FrRb3Br4 (Cmmm)

The starting structure is a guess, made by putting other elements into another crystal's structure, with its cell estimated from like compounds, by learned potentials and a fit to DFT's volumes.

Our DFT code relaxed the cell in HSE06, with our DFT code's soft PAW datasets, plane waves to 480 eV, Gaussian smearing of 0.02 eV. A copy was also relaxed with r2SCAN (our DFT code), r2SCAN+D3(BJ)+SOC (our DFT code) and PBEsol+D4+SOC (our DFT code).

Computing times, on virtual CPUs of a shared Intel Xeon server
Method | k-points | One run
HSE06 (our DFT code) | 3×3×5 | 81 s on 2 CPUs
r2SCAN (our DFT code) | 3×3×5 | 78 s on 1 CPU
PBEsol+D4+SOC (our DFT code) | 3×3×5 | 61 s on 2 CPUs
r2SCAN+D3(BJ)+SOC (our DFT code) | 3×3×5 | 70 s on 2 CPUs
TM (VASP) | 3×3×5 | not given
B1WC (VASP) | 2×2×3 | not given
One run is the wall time to compute the 8-atom cell from scratch, at fixed geometry with those k-points, plus any analysis of its bands, orbitals and charges, which differs between methods. Semilocal runs correct the energies, forces and stresses of B1WC (VASP) for a coarse k-mesh, and a single run's time leaves them out.

The formation energy's elemental references include the Br2 molecule.

Orthorhombic, Cmmm (No. 65), with a = 10.078 Å, b = 14.235 Å, c = 5.025 Å
Br 4h (0.2633, 0, 1/2), 4i (0, 0.2564, 0)
Rb 2b (0, 1/2, 0), 4f (1/4, 1/4, 1/2)
Fr 2a (0, 0, 0)

Fr has 6 Br at 3.65 Å; Rb has 6 Br at 3.46 to 3.56 Å.

Property | HSE06 | r2SCAN | r2SCAN+D3(BJ)+SOC | PBEsol+D4+SOC
Band gap (eV) | 5.19 | 4.67 | 4.54 | 3.89
Formation energy (eV/atom) | −1.914 | −2.063 | −2.126 | n/a
Volume per atom (Å³) | 45.06 | 44.24 | 43.06 | 41.32
Harmonic-mean electron mass (m_e) | n/a | 0.376 | 0.371 | n/a
Highest TO phonon at Γ (cm⁻¹) | 90 | 93 | n/a | 97

In HSE06 the gap is direct.

At 0 K, HSE06 finds no imaginary vibration at the zone centre.